Relaxed structures from a DFT study of the etch step *Ti + *NH2 + HBr(g) → *Ti-Br + NH3(g) (HBr turning NH2 into NH3; once the site has reacted with 2 HBr) on bare TiN(100)

They can include metastable forms and reference structures, such as a clean host or a free molecule. Learned potentials proposed many of the starting structures, and made any amorphous part.

A slab (BrHN52Ti52), relaxed in r2SCAN+rVV10 with the first 52 atoms held:
106
Lattice="10.77 0 0 0 10.77 0 0 0 22.5" pbc="T T F"
N 0 0 6
Ti 2.071 0.414 6
N 4.142 0.828 6
Ti 6.213 1.243 6
N 8.285 1.657 6
Ti 10.356 2.071 6
N 1.657 2.485 6
Ti 3.728 2.9 6
N 5.799 3.314 6
Ti 7.87 3.728 6
N 9.941 4.142 6
Ti 1.243 4.557 6
N 3.314 4.971 6
Ti 5.385 5.385 6
N 7.456 5.799 6
Ti 9.527 6.213 6
N 0.828 6.628 6
Ti 2.9 7.042 6
N 4.971 7.456 6
Ti 7.042 7.87 6
N 9.113 8.285 6
Ti 0.414 8.699 6
N 2.485 9.113 6
Ti 4.557 9.527 6
N 6.628 9.941 6
Ti 8.699 10.356 6
Ti 0 0 8.112
N 2.071 0.414 8.112
Ti 4.142 0.828 8.112
N 6.213 1.243 8.112
Ti 8.285 1.657 8.112
N 10.356 2.071 8.112
Ti 1.657 2.485 8.112
N 3.728 2.9 8.112
Ti 5.799 3.314 8.112
N 7.87 3.728 8.112
Ti 9.941 4.142 8.112
N 1.243 4.557 8.112
Ti 3.314 4.971 8.112
N 5.385 5.385 8.112
Ti 7.456 5.799 8.112
N 9.527 6.213 8.112
Ti 0.828 6.628 8.112
N 2.9 7.042 8.112
Ti 4.971 7.456 8.112
N 7.042 7.87 8.112
Ti 9.113 8.285 8.112
N 0.414 8.699 8.112
Ti 2.485 9.113 8.112
N 4.557 9.527 8.112
Ti 6.628 9.941 8.112
N 8.699 10.356 8.112
Ti 2.069 0.406 10.228
N 4.141 0.83 10.237
Ti 6.213 1.246 10.22
N 8.284 1.658 10.238
Ti 10.357 2.068 10.229
N 1.657 2.489 10.237
Ti 3.729 2.901 10.219
N 5.798 3.316 10.236
Ti 7.867 3.729 10.219
N 9.94 4.142 10.241
Ti 1.24 4.575 10.226
N 3.314 4.971 10.241
Ti 5.381 5.383 10.217
N 7.459 5.8 10.238
Ti 9.548 6.223 10.227
Ti 2.874 7.039 10.23
N 4.969 7.455 10.239
Ti 7.052 7.872 10.229
N 9.115 8.286 10.242
Ti 0.417 8.684 10.233
N 2.485 9.11 10.242
Ti 4.55 9.527 10.231
N 6.627 9.943 10.238
Ti 8.707 10.355 10.229
N 0.003 10.767 10.242
N 0.827 6.628 10.27
Ti 10.759 0.098 12.232
Ti 4.143 0.847 12.233
Ti 8.267 1.662 12.234
Ti 1.667 2.509 12.231
Ti 5.798 3.316 12.233
Ti 9.926 4.122 12.242
Ti 3.335 4.972 12.24
Ti 7.452 5.783 12.231
Ti 4.994 7.446 12.232
Ti 9.019 8.274 12.235
Ti 2.579 9.124 12.236
Ti 6.607 9.953 12.235
N 9.51 6.21 12.338
N 2.916 7.045 12.345
N 2.073 0.418 12.385
N 6.212 1.248 12.386
N 10.35 2.079 12.401
N 3.734 2.9 12.383
N 7.864 3.728 12.385
N 1.25 4.537 12.374
N 5.386 5.381 12.383
Ti 0.845 6.498 12.383
N 7.038 7.867 12.399
N 4.562 9.532 12.4
N 8.695 10.361 12.385
N 0.404 8.749 12.481
H 0.442 8.539 13.497
Br 0.773 6.711 14.979

A slab (Br2H2N52Ti52), relaxed in r2SCAN+rVV10 with the first 52 atoms held:
108
Lattice="10.77 0 0 0 10.77 0 0 0 22.5" pbc="T T F"
N 0 0 6
Ti 2.071 0.414 6
N 4.142 0.828 6
Ti 6.213 1.243 6
N 8.285 1.657 6
Ti 10.356 2.071 6
N 1.657 2.485 6
Ti 3.728 2.9 6
N 5.799 3.314 6
Ti 7.87 3.728 6
N 9.941 4.142 6
Ti 1.243 4.557 6
N 3.314 4.971 6
Ti 5.385 5.385 6
N 7.456 5.799 6
Ti 9.527 6.213 6
N 0.828 6.628 6
Ti 2.9 7.042 6
N 4.971 7.456 6
Ti 7.042 7.87 6
N 9.113 8.285 6
Ti 0.414 8.699 6
N 2.485 9.113 6
Ti 4.557 9.527 6
N 6.628 9.941 6
Ti 8.699 10.356 6
Ti 0 0 8.112
N 2.071 0.414 8.112
Ti 4.142 0.828 8.112
N 6.213 1.243 8.112
Ti 8.285 1.657 8.112
N 10.356 2.071 8.112
Ti 1.657 2.485 8.112
N 3.728 2.9 8.112
Ti 5.799 3.314 8.112
N 7.87 3.728 8.112
Ti 9.941 4.142 8.112
N 1.243 4.557 8.112
Ti 3.314 4.971 8.112
N 5.385 5.385 8.112
Ti 7.456 5.799 8.112
N 9.527 6.213 8.112
Ti 0.828 6.628 8.112
N 2.9 7.042 8.112
Ti 4.971 7.456 8.112
N 7.042 7.87 8.112
Ti 9.113 8.285 8.112
N 0.414 8.699 8.112
Ti 2.485 9.113 8.112
N 4.557 9.527 8.112
Ti 6.628 9.941 8.112
N 8.699 10.356 8.112
Ti 2.056 0.389 10.214
N 4.15 0.836 10.233
Ti 6.252 1.251 10.212
Ti 10.338 2.049 10.224
N 1.658 2.492 10.233
Ti 3.744 2.907 10.211
N 5.805 3.317 10.237
Ti 7.873 3.7 10.218
N 9.945 4.133 10.246
Ti 1.243 4.589 10.206
N 3.315 4.98 10.241
Ti 5.382 5.384 10.216
N 7.455 5.795 10.241
Ti 9.545 6.213 10.23
Ti 2.864 7.06 10.249
N 4.957 7.461 10.243
Ti 7.03 7.876 10.207
Ti 0.427 8.69 10.179
Ti 4.535 9.536 10.225
N 6.626 9.942 10.247
Ti 8.724 10.371 10.241
N 8.296 1.649 10.272
N 0.821 6.633 10.274
N 9.107 8.281 10.25
N 2.477 9.113 10.273
N 0.004 10.759 10.271
Ti 4.158 0.861 12.213
Ti 1.683 2.509 12.204
Ti 5.817 3.314 12.239
Ti 9.909 4.132 12.244
Ti 3.345 4.981 12.236
Ti 7.444 5.779 12.228
Ti 4.959 7.457 12.237
Ti 8.96 8.235 12.237
Ti 6.628 9.964 12.243
N 2.133 0.506 12.283
N 6.209 1.241 12.332
N 10.383 2.053 12.338
N 7.868 3.736 12.338
N 1.246 4.534 12.33
N 9.513 6.224 12.346
Ti 0.019 0.05 12.357
Ti 8.291 1.635 12.445
N 3.745 2.915 12.367
N 5.386 5.386 12.374
Ti 0.854 6.454 12.435
N 2.869 7.07 12.388
N 7.023 7.864 12.372
Ti 2.536 9.168 12.36
N 4.537 9.542 12.383
N 8.746 10.298 12.374
N 1.016 9.621 13.817
H 0.605 8.86 14.353
H 1.411 10.273 14.497
Br 8.251 1.654 14.956
Br 0.649 6.495 14.952

A slab (Br2H2N52Ti52), relaxed in r2SCAN+rVV10 with the first 52 atoms held:
108
Lattice="10.77 0 0 0 10.77 0 0 0 22.5" pbc="T T F"
N 0 0 6
Ti 2.071 0.414 6
N 4.142 0.828 6
Ti 6.213 1.243 6
N 8.285 1.657 6
Ti 10.356 2.071 6
N 1.657 2.485 6
Ti 3.728 2.9 6
N 5.799 3.314 6
Ti 7.87 3.728 6
N 9.941 4.142 6
Ti 1.243 4.557 6
N 3.314 4.971 6
Ti 5.385 5.385 6
N 7.456 5.799 6
Ti 9.527 6.213 6
N 0.828 6.628 6
Ti 2.9 7.042 6
N 4.971 7.456 6
Ti 7.042 7.87 6
N 9.113 8.285 6
Ti 0.414 8.699 6
N 2.485 9.113 6
Ti 4.557 9.527 6
N 6.628 9.941 6
Ti 8.699 10.356 6
Ti 0 0 8.112
N 2.071 0.414 8.112
Ti 4.142 0.828 8.112
N 6.213 1.243 8.112
Ti 8.285 1.657 8.112
N 10.356 2.071 8.112
Ti 1.657 2.485 8.112
N 3.728 2.9 8.112
Ti 5.799 3.314 8.112
N 7.87 3.728 8.112
Ti 9.941 4.142 8.112
N 1.243 4.557 8.112
Ti 3.314 4.971 8.112
N 5.385 5.385 8.112
Ti 7.456 5.799 8.112
N 9.527 6.213 8.112
Ti 0.828 6.628 8.112
N 2.9 7.042 8.112
Ti 4.971 7.456 8.112
N 7.042 7.87 8.112
Ti 9.113 8.285 8.112
N 0.414 8.699 8.112
Ti 2.485 9.113 8.112
N 4.557 9.527 8.112
Ti 6.628 9.941 8.112
N 8.699 10.356 8.112
Ti 2.061 0.384 10.214
N 4.145 0.832 10.231
Ti 6.228 1.248 10.215
N 8.296 1.648 10.244
Ti 10.361 2.052 10.22
N 1.66 2.49 10.229
Ti 3.739 2.906 10.211
N 5.805 3.318 10.234
Ti 7.868 3.729 10.218
N 9.942 4.139 10.245
Ti 1.241 4.592 10.2
N 3.314 4.981 10.239
Ti 5.383 5.384 10.217
N 7.459 5.8 10.243
Ti 9.543 6.243 10.245
Ti 2.857 7.06 10.235
N 4.962 7.461 10.243
Ti 7.066 7.874 10.206
Ti 0.401 8.681 10.192
Ti 4.54 9.535 10.22
N 6.628 9.941 10.246
Ti 8.728 10.328 10.238
N 0.819 6.634 10.28
N 9.116 8.281 10.281
N 2.474 9.109 10.271
N 0.004 10.757 10.271
Ti 4.158 0.858 12.215
Ti 8.288 1.644 12.238
Ti 1.68 2.507 12.205
Ti 5.809 3.315 12.233
Ti 9.913 4.127 12.237
Ti 3.347 4.982 12.237
Ti 7.446 5.765 12.239
Ti 4.957 7.455 12.226
Ti 6.618 9.968 12.241
Ti 0.02 0.057 12.35
N 2.13 0.499 12.285
N 1.246 4.523 12.302
N 6.999 7.858 12.305
N 6.222 1.248 12.382
N 10.368 2.05 12.38
N 3.742 2.914 12.368
N 7.871 3.718 12.381
N 5.385 5.386 12.379
N 9.53 6.217 12.368
N 2.881 7.07 12.355
Ti 2.536 9.153 12.351
N 4.538 9.535 12.38
N 8.725 10.346 12.356
Ti 0.863 6.434 12.464
Ti 8.914 8.24 12.463
N 1.009 9.587 13.793
H 0.528 8.865 14.328
H 1.426 10.215 14.483
Br 1.048 6.268 14.958
Br 8.702 8.346 14.957

A slab (Br2H2N52Ti52), relaxed in r2SCAN+rVV10 with the first 52 atoms held:
108
Lattice="10.77 0 0 0 10.77 0 0 0 25" pbc="T T F"
N 0 0 6
Ti 2.071 0.414 6
N 4.142 0.828 6
Ti 6.213 1.243 6
N 8.285 1.657 6
Ti 10.356 2.071 6
N 1.657 2.485 6
Ti 3.728 2.9 6
N 5.799 3.314 6
Ti 7.87 3.728 6
N 9.941 4.142 6
Ti 1.243 4.557 6
N 3.314 4.971 6
Ti 5.385 5.385 6
N 7.456 5.799 6
Ti 9.527 6.213 6
N 0.828 6.628 6
Ti 2.9 7.042 6
N 4.971 7.456 6
Ti 7.042 7.87 6
N 9.113 8.285 6
Ti 0.414 8.699 6
N 2.485 9.113 6
Ti 4.557 9.527 6
N 6.628 9.941 6
Ti 8.699 10.356 6
Ti 0 0 8.112
N 2.071 0.414 8.112
Ti 4.142 0.828 8.112
N 6.213 1.243 8.112
Ti 8.285 1.657 8.112
N 10.356 2.071 8.112
Ti 1.657 2.485 8.112
N 3.728 2.9 8.112
Ti 5.799 3.314 8.112
N 7.87 3.728 8.112
Ti 9.941 4.142 8.112
N 1.243 4.557 8.112
Ti 3.314 4.971 8.112
N 5.385 5.385 8.112
Ti 7.456 5.799 8.112
N 9.527 6.213 8.112
Ti 0.828 6.628 8.112
N 2.9 7.042 8.112
Ti 4.971 7.456 8.112
N 7.042 7.87 8.112
Ti 9.113 8.285 8.112
N 0.414 8.699 8.112
Ti 2.485 9.113 8.112
N 4.557 9.527 8.112
Ti 6.628 9.941 8.112
N 8.699 10.356 8.112
Ti 2.055 0.389 10.215
N 4.15 0.835 10.233
Ti 6.252 1.251 10.211
Ti 10.34 2.049 10.223
N 1.658 2.491 10.233
Ti 3.744 2.906 10.212
N 5.805 3.317 10.237
Ti 7.873 3.699 10.217
N 9.945 4.133 10.246
Ti 1.242 4.589 10.206
N 3.315 4.98 10.24
Ti 5.382 5.384 10.216
N 7.455 5.795 10.241
Ti 9.545 6.213 10.23
Ti 2.865 7.06 10.249
N 4.958 7.461 10.243
Ti 7.03 7.875 10.206
Ti 0.428 8.689 10.179
Ti 4.534 9.536 10.226
N 6.626 9.942 10.247
Ti 8.723 10.371 10.24
N 8.296 1.649 10.272
N 0.821 6.632 10.274
N 9.107 8.281 10.25
N 2.477 9.112 10.274
N 0.004 10.759 10.272
Ti 4.158 0.861 12.213
Ti 1.683 2.51 12.204
Ti 5.817 3.314 12.239
Ti 9.908 4.132 12.245
Ti 3.345 4.982 12.236
Ti 7.444 5.779 12.227
Ti 4.96 7.457 12.236
Ti 8.96 8.234 12.237
Ti 6.628 9.964 12.242
N 2.133 0.506 12.282
N 6.209 1.241 12.33
N 10.383 2.053 12.338
N 7.868 3.736 12.338
N 1.246 4.534 12.331
N 9.513 6.224 12.345
Ti 0.018 0.05 12.357
Ti 8.291 1.635 12.445
N 3.745 2.915 12.367
N 5.386 5.386 12.374
Ti 0.852 6.453 12.435
N 2.869 7.07 12.387
N 7.023 7.864 12.373
Ti 2.537 9.165 12.361
N 4.537 9.541 12.383
N 8.746 10.298 12.373
N 1.017 9.623 13.816
H 0.605 8.862 14.353
H 1.413 10.275 14.495
Br 8.252 1.652 14.956
Br 0.653 6.497 14.953

A slab (Br3H3N52Ti52), relaxed in r2SCAN+rVV10 with the first 52 atoms held:
110
Lattice="10.77 0 0 0 10.77 0 0 0 25" pbc="T T F"
N 0 0 6
Ti 2.071 0.414 6
N 4.142 0.828 6
Ti 6.213 1.243 6
N 8.285 1.657 6
Ti 10.356 2.071 6
N 1.657 2.485 6
Ti 3.728 2.9 6
N 5.799 3.314 6
Ti 7.87 3.728 6
N 9.941 4.142 6
Ti 1.243 4.557 6
N 3.314 4.971 6
Ti 5.385 5.385 6
N 7.456 5.799 6
Ti 9.527 6.213 6
N 0.828 6.628 6
Ti 2.9 7.042 6
N 4.971 7.456 6
Ti 7.042 7.87 6
N 9.113 8.285 6
Ti 0.414 8.699 6
N 2.485 9.113 6
Ti 4.557 9.527 6
N 6.628 9.941 6
Ti 8.699 10.356 6
Ti 0 0 8.112
N 2.071 0.414 8.112
Ti 4.142 0.828 8.112
N 6.213 1.243 8.112
Ti 8.285 1.657 8.112
N 10.356 2.071 8.112
Ti 1.657 2.485 8.112
N 3.728 2.9 8.112
Ti 5.799 3.314 8.112
N 7.87 3.728 8.112
Ti 9.941 4.142 8.112
N 1.243 4.557 8.112
Ti 3.314 4.971 8.112
N 5.385 5.385 8.112
Ti 7.456 5.799 8.112
N 9.527 6.213 8.112
Ti 0.828 6.628 8.112
N 2.9 7.042 8.112
Ti 4.971 7.456 8.112
N 7.042 7.87 8.112
Ti 9.113 8.285 8.112
N 0.414 8.699 8.112
Ti 2.485 9.113 8.112
N 4.557 9.527 8.112
Ti 6.628 9.941 8.112
N 8.699 10.356 8.112
Ti 2.054 0.388 10.213
N 4.15 0.835 10.232
Ti 6.254 1.253 10.211
Ti 10.337 2.046 10.222
N 1.658 2.488 10.23
Ti 3.745 2.906 10.209
N 5.807 3.318 10.236
Ti 7.873 3.705 10.214
N 9.944 4.136 10.246
Ti 1.243 4.578 10.204
N 3.316 4.979 10.237
Ti 5.386 5.385 10.216
N 7.458 5.797 10.242
Ti 2.864 7.059 10.249
N 4.961 7.462 10.241
Ti 7.05 7.879 10.208
Ti 0.41 8.695 10.184
Ti 4.535 9.536 10.22
N 6.625 9.944 10.247
Ti 8.724 10.355 10.249
N 8.296 1.648 10.271
Ti 9.539 6.231 10.252
N 0.819 6.631 10.266
N 9.111 8.283 10.266
N 2.475 9.111 10.271
N 0.003 10.758 10.275
Ti 4.155 0.861 12.21
Ti 1.682 2.511 12.201
Ti 5.819 3.314 12.238
Ti 9.911 4.127 12.244
Ti 3.349 4.978 12.231
Ti 7.448 5.778 12.234
Ti 4.954 7.455 12.231
Ti 6.618 9.971 12.24
N 2.132 0.505 12.281
N 6.207 1.244 12.332
N 10.384 2.053 12.338
N 7.869 3.735 12.333
N 1.249 4.53 12.33
N 7.004 7.864 12.334
Ti 8.933 8.239 12.348
Ti 0.02 0.055 12.36
Ti 8.29 1.635 12.446
N 3.745 2.914 12.363
N 5.387 5.386 12.376
N 9.529 6.218 12.373
Ti 0.86 6.45 12.36
N 2.867 7.069 12.39
Ti 2.535 9.161 12.356
N 4.535 9.54 12.38
N 8.734 10.319 12.361
N 1.04 9.621 13.821
H 0.569 8.911 14.371
H 1.442 10.278 14.492
Br 8.261 1.682 14.955
Br 0.847 6.297 15.054
Br 8.805 8.179 15.065
H 10.125 7.188 15.165

A slab (Br3H3N52Ti52), relaxed in r2SCAN+rVV10 with the first 52 atoms held:
110
Lattice="10.77 0 0 0 10.77 0 0 0 25" pbc="T T F"
N 0 0 6
Ti 2.071 0.414 6
N 4.142 0.828 6
Ti 6.213 1.243 6
N 8.285 1.657 6
Ti 10.356 2.071 6
N 1.657 2.485 6
Ti 3.728 2.9 6
N 5.799 3.314 6
Ti 7.87 3.728 6
N 9.941 4.142 6
Ti 1.243 4.557 6
N 3.314 4.971 6
Ti 5.385 5.385 6
N 7.456 5.799 6
Ti 9.527 6.213 6
N 0.828 6.628 6
Ti 2.9 7.042 6
N 4.971 7.456 6
Ti 7.042 7.87 6
N 9.113 8.285 6
Ti 0.414 8.699 6
N 2.485 9.113 6
Ti 4.557 9.527 6
N 6.628 9.941 6
Ti 8.699 10.356 6
Ti 0 0 8.112
N 2.071 0.414 8.112
Ti 4.142 0.828 8.112
N 6.213 1.243 8.112
Ti 8.285 1.657 8.112
N 10.356 2.071 8.112
Ti 1.657 2.485 8.112
N 3.728 2.9 8.112
Ti 5.799 3.314 8.112
N 7.87 3.728 8.112
Ti 9.941 4.142 8.112
N 1.243 4.557 8.112
Ti 3.314 4.971 8.112
N 5.385 5.385 8.112
Ti 7.456 5.799 8.112
N 9.527 6.213 8.112
Ti 0.828 6.628 8.112
N 2.9 7.042 8.112
Ti 4.971 7.456 8.112
N 7.042 7.87 8.112
Ti 9.113 8.285 8.112
N 0.414 8.699 8.112
Ti 2.485 9.113 8.112
N 4.557 9.527 8.112
Ti 6.628 9.941 8.112
N 8.699 10.356 8.112
Ti 2.057 0.392 10.212
N 4.151 0.834 10.233
Ti 6.253 1.247 10.211
Ti 10.337 2.048 10.223
N 1.658 2.49 10.23
Ti 3.745 2.91 10.208
N 5.806 3.32 10.238
Ti 7.873 3.704 10.218
N 9.945 4.134 10.246
Ti 1.244 4.58 10.204
N 3.318 4.98 10.239
Ti 5.384 5.398 10.221
N 7.456 5.797 10.246
Ti 9.539 6.215 10.244
Ti 2.881 7.063 10.246
Ti 7.016 7.872 10.217
Ti 0.427 8.696 10.173
Ti 4.54 9.522 10.227
N 6.625 9.941 10.25
Ti 8.72 10.368 10.241
N 8.295 1.649 10.271
N 0.823 6.631 10.265
N 4.957 7.46 10.256
N 9.104 8.28 10.25
N 2.477 9.114 10.269
N 0.004 10.76 10.27
Ti 4.157 0.864 12.21
Ti 1.681 2.509 12.203
Ti 5.82 3.313 12.237
Ti 9.913 4.132 12.245
Ti 3.348 4.969 12.232
Ti 7.449 5.783 12.238
Ti 8.959 8.24 12.236
Ti 6.622 9.963 12.247
N 2.129 0.502 12.287
N 6.209 1.241 12.333
N 10.383 2.053 12.335
N 7.869 3.736 12.339
N 1.246 4.532 12.329
N 2.854 7.072 12.333
Ti 4.945 7.454 12.324
Ti 0.018 0.048 12.355
Ti 8.289 1.637 12.443
N 3.745 2.913 12.364
N 5.389 5.374 12.351
N 9.538 6.239 12.405
Ti 0.868 6.458 12.366
N 7.025 7.866 12.381
Ti 2.532 9.174 12.351
N 4.533 9.554 12.357
N 8.744 10.298 12.373
N 1.004 9.605 13.818
H 0.582 8.854 14.356
H 1.405 10.249 14.502
Br 8.275 1.665 14.957
Br 1.143 6.436 15.039
H 2.942 6.959 15.064
Br 4.491 7.373 15.104

A slab (Br3H3N52Ti52), relaxed in r2SCAN+rVV10 with the first 52 atoms held:
110
Lattice="10.77 0 0 0 10.77 0 0 0 25" pbc="T T F"
N 0 0 6
Ti 2.071 0.414 6
N 4.142 0.828 6
Ti 6.213 1.243 6
N 8.285 1.657 6
Ti 10.356 2.071 6
N 1.657 2.485 6
Ti 3.728 2.9 6
N 5.799 3.314 6
Ti 7.87 3.728 6
N 9.941 4.142 6
Ti 1.243 4.557 6
N 3.314 4.971 6
Ti 5.385 5.385 6
N 7.456 5.799 6
Ti 9.527 6.213 6
N 0.828 6.628 6
Ti 2.9 7.042 6
N 4.971 7.456 6
Ti 7.042 7.87 6
N 9.113 8.285 6
Ti 0.414 8.699 6
N 2.485 9.113 6
Ti 4.557 9.527 6
N 6.628 9.941 6
Ti 8.699 10.356 6
Ti 0 0 8.112
N 2.071 0.414 8.112
Ti 4.142 0.828 8.112
N 6.213 1.243 8.112
Ti 8.285 1.657 8.112
N 10.356 2.071 8.112
Ti 1.657 2.485 8.112
N 3.728 2.9 8.112
Ti 5.799 3.314 8.112
N 7.87 3.728 8.112
Ti 9.941 4.142 8.112
N 1.243 4.557 8.112
Ti 3.314 4.971 8.112
N 5.385 5.385 8.112
Ti 7.456 5.799 8.112
N 9.527 6.213 8.112
Ti 0.828 6.628 8.112
N 2.9 7.042 8.112
Ti 4.971 7.456 8.112
N 7.042 7.87 8.112
Ti 9.113 8.285 8.112
N 0.414 8.699 8.112
Ti 2.485 9.113 8.112
N 4.557 9.527 8.112
Ti 6.628 9.941 8.112
N 8.699 10.356 8.112
Ti 2.056 0.389 10.212
N 4.15 0.835 10.232
Ti 6.253 1.249 10.208
Ti 10.339 2.05 10.223
N 1.658 2.492 10.231
Ti 3.745 2.91 10.208
N 5.805 3.319 10.237
Ti 7.872 3.7 10.218
N 9.944 4.134 10.245
Ti 1.24 4.59 10.205
N 3.315 4.981 10.24
Ti 5.381 5.396 10.22
N 7.456 5.795 10.241
Ti 9.544 6.214 10.232
N 4.957 7.461 10.244
Ti 7.019 7.873 10.217
Ti 0.43 8.689 10.176
Ti 4.536 9.525 10.228
N 6.625 9.942 10.246
Ti 8.723 10.37 10.239
N 8.296 1.649 10.27
N 0.824 6.633 10.272
Ti 2.878 7.062 10.259
N 9.105 8.281 10.251
N 2.477 9.112 10.273
N 0.004 10.759 10.271
Ti 4.158 0.865 12.209
Ti 1.682 2.51 12.202
Ti 5.818 3.313 12.236
Ti 9.91 4.132 12.243
Ti 3.345 4.975 12.234
Ti 7.446 5.778 12.228
Ti 8.962 8.236 12.235
Ti 6.627 9.965 12.24
N 2.132 0.507 12.282
N 6.208 1.242 12.327
N 10.382 2.053 12.341
N 7.869 3.734 12.342
N 1.245 4.534 12.329
Ti 4.959 7.458 12.288
Ti 0.019 0.049 12.355
Ti 8.289 1.635 12.438
N 3.744 2.915 12.367
N 5.388 5.376 12.359
N 9.52 6.226 12.358
Ti 0.856 6.454 12.428
N 2.86 7.071 12.38
N 7.028 7.865 12.384
Ti 2.535 9.173 12.356
N 4.535 9.553 12.366
N 8.748 10.298 12.369
N 1.018 9.621 13.818
H 0.61 8.859 14.354
H 1.411 10.276 14.497
Br 8.223 1.607 14.961
Br 0.748 6.487 14.971
Br 4.664 7.406 15.177
H 5.996 7.735 15.573

A slab (Br3H3N52Ti52), relaxed in r2SCAN+rVV10 with the first 52 atoms held:
110
Lattice="10.77 0 0 0 10.77 0 0 0 25" pbc="T T F"
N 0 0 6
Ti 2.071 0.414 6
N 4.142 0.828 6
Ti 6.213 1.243 6
N 8.285 1.657 6
Ti 10.356 2.071 6
N 1.657 2.485 6
Ti 3.728 2.9 6
N 5.799 3.314 6
Ti 7.87 3.728 6
N 9.941 4.142 6
Ti 1.243 4.557 6
N 3.314 4.971 6
Ti 5.385 5.385 6
N 7.456 5.799 6
Ti 9.527 6.213 6
N 0.828 6.628 6
Ti 2.9 7.042 6
N 4.971 7.456 6
Ti 7.042 7.87 6
N 9.113 8.285 6
Ti 0.414 8.699 6
N 2.485 9.113 6
Ti 4.557 9.527 6
N 6.628 9.941 6
Ti 8.699 10.356 6
Ti 0 0 8.112
N 2.071 0.414 8.112
Ti 4.142 0.828 8.112
N 6.213 1.243 8.112
Ti 8.285 1.657 8.112
N 10.356 2.071 8.112
Ti 1.657 2.485 8.112
N 3.728 2.9 8.112
Ti 5.799 3.314 8.112
N 7.87 3.728 8.112
Ti 9.941 4.142 8.112
N 1.243 4.557 8.112
Ti 3.314 4.971 8.112
N 5.385 5.385 8.112
Ti 7.456 5.799 8.112
N 9.527 6.213 8.112
Ti 0.828 6.628 8.112
N 2.9 7.042 8.112
Ti 4.971 7.456 8.112
N 7.042 7.87 8.112
Ti 9.113 8.285 8.112
N 0.414 8.699 8.112
Ti 2.485 9.113 8.112
N 4.557 9.527 8.112
Ti 6.628 9.941 8.112
N 8.699 10.356 8.112
Ti 2.057 0.386 10.21
N 4.149 0.835 10.23
Ti 6.247 1.253 10.214
Ti 10.344 2.052 10.224
N 1.658 2.492 10.23
Ti 3.744 2.907 10.209
N 5.807 3.317 10.236
Ti 7.873 3.708 10.226
N 9.943 4.138 10.248
Ti 1.237 4.593 10.203
N 3.314 4.981 10.239
Ti 5.385 5.383 10.216
N 7.458 5.796 10.243
Ti 2.859 7.059 10.24
N 4.96 7.46 10.241
Ti 7.051 7.874 10.206
Ti 0.412 8.684 10.186
Ti 4.536 9.536 10.219
N 6.625 9.942 10.243
Ti 8.725 10.351 10.242
N 8.297 1.647 10.258
Ti 9.542 6.232 10.251
N 0.818 6.635 10.28
N 9.112 8.282 10.269
N 2.475 9.11 10.271
N 0.004 10.758 10.27
Ti 4.156 0.862 12.211
Ti 1.681 2.511 12.202
Ti 5.815 3.313 12.237
Ti 9.911 4.129 12.245
Ti 3.348 4.981 12.234
Ti 7.446 5.771 12.235
Ti 4.959 7.455 12.228
Ti 6.61 9.965 12.235
Ti 0.033 0.057 12.349
N 2.132 0.505 12.279
N 6.209 1.242 12.346
N 10.385 2.055 12.349
N 1.247 4.529 12.315
N 7.006 7.859 12.33
N 8.736 10.323 12.327
Ti 8.293 1.625 12.354
N 3.744 2.915 12.367
N 7.87 3.724 12.376
N 5.386 5.385 12.376
N 9.522 6.227 12.379
N 2.876 7.071 12.367
Ti 8.927 8.252 12.35
Ti 2.54 9.157 12.353
N 4.536 9.537 12.38
Ti 0.858 6.443 12.455
N 1.03 9.604 13.803
H 0.59 8.86 14.341
H 1.438 10.245 14.486
Br 8.352 1.315 15.038
Br 0.899 6.357 14.965
H 8.518 10.297 15.05
Br 8.67 8.657 15.084
